Relaxed structures: MgAg2GeSe4

In MgAg2GeSe4, a fraction x of the Ge atoms was replaced by Sn. Every composition used one cell of 16 atoms with 2 of these sites, and the atoms and the lattice relaxed.

Mg2Ag4SnGeSe8 (C2), relaxed in PBEsol (VASP):
{"group": "C2", "cell": {"a": 8.447, "b": 11.637, "c": 8.45, "beta": 90.04}, "sites": [["Ag", "2a", 0, 0.4992, 0], ["Ag", "2b", 0, 0, 0.5], ["Ag", "4c", 0.243, 0.2503, 0.7568], ["Ge", "2a", 0, 0.0009, 0], ["Mg", "4c", 0.2495, 0.7501, 0.7558], ["Se", "4c", 0.0007, 0.6265, 0.2538], ["Se", "4c", 0.0033, 0.119, 0.2331], ["Se", "4c", 0.2334, 0.8833, 0.9985], ["Se", "4c", 0.2455, 0.3711, 0.4986], ["Sn", "2b", 0, 0.4994, 0.5]]}

MgAg2SnSe4 (C2), relaxed in r2SCAN (VASP):
{"group": "C2", "cell": {"a": 8.63, "b": 11.752, "c": 6.102, "beta": 134.98}, "sites": [["Ag", "2a", 0, 0.5002, 0], ["Ag", "2b", 0, 0.7501, 0.5], ["Mg", "2a", 0, 0.9998, 0], ["Se", "4c", 0.2366, 0.1245, 0.9838], ["Se", "4c", 0.247, 0.3754, 0.5103], ["Sn", "2b", 0, 0.2499, 0.5]]}

MgAg2SnSe4 (C2), relaxed in PBEsol (VASP):
{"group": "C2", "cell": {"a": 8.511, "b": 11.796, "c": 6.019, "beta": 134.98}, "sites": [["Ag", "2a", 0, 0.5, 0], ["Ag", "2b", 0, 0.7501, 0.5], ["Mg", "2a", 0, 0.9999, 0], ["Se", "4c", 0.2444, 0.1245, 0.9922], ["Se", "4c", 0.2477, 0.3755, 0.5032], ["Sn", "2b", 0, 0.2499, 0.5]]}
